Computed properties of SrPt3B (P4mm)

This crystal was derived from CaPt3B (P4mm; itself a constructed crystal) by replacing Ca by Sr.

r2SCAN: meta-GGA DFT (our DFT code), gave the structure
PBEsol: plane-wave DFT (our DFT code), relaxed for itself
RPA@r2SCAN: random-phase approximation (VASP), at the r2SCAN geometry
PET-OMat-S: machine-learned potential, relaxed for itself

Computing times, on virtual CPUs of a shared AMD EPYC server
Method | k-points | One run
r2SCAN (our DFT code) | 10×10×8 | 48 s on 1 CPU
PBEsol (our DFT code) | 10×10×8 | 81 s on 1 CPU
SCAN (VASP) | 10×10×8 | not given
TM (VASP) | 10×10×8 | not given
RPA@r2SCAN (VASP) | n/a | not given
PET-OMat-S | n/a | under 1 s on 1 CPU
One run is the wall time to compute the 5-atom cell from scratch, at fixed geometry with those k-points, plus any analysis of its bands, orbitals and charges, which differs between methods. The RPA's time for a cell covers about twenty starts of its program, on the primitive cell and several k-meshes, which count as one run.

The RPA's numerical error is about 5 meV per atom in a crystal with a clear gap and 15 in one without, or at times three times that, so it doesn't resolve smaller differences. The density of states is a broadened average over interpolated bands, and can be 20% or more from the value at the Fermi level itself.

The crystal is tetragonal, P4mm (No. 99), with a = 4.057 Å, c = 5.025 Å. Its sites are B 1b (1/2, 1/2, 0.697); Sr 1a (0, 0, 0.000); Pt 1b (1/2, 1/2, 0.112), 2c (0, 1/2, 0.513).

Property | r2SCAN | PBEsol | RPA@r2SCAN | PET-OMat-S
Formation energy (eV/atom) | −0.683 | −0.601 | −0.623 | −0.614
Volume per atom (Å³) | 16.54 | 16.16 | n/a | 16.92
Bulk modulus (GPa) | 157 | 166 | n/a | 145
Density of states at E_F (states/eV per atom) | 0.34 | 0.35 | n/a | n/a
Shear modulus (GPa) | 51 | 51 | n/a | 47
Debye temperature from elasticity (K) | 252 | 252 | n/a | 244
Highest phonon at Γ (cm⁻¹) | n/a | 561 | n/a | 548

It has no band gap in r2SCAN.

At 0 K, PBEsol finds no imaginary vibration at the zone centre.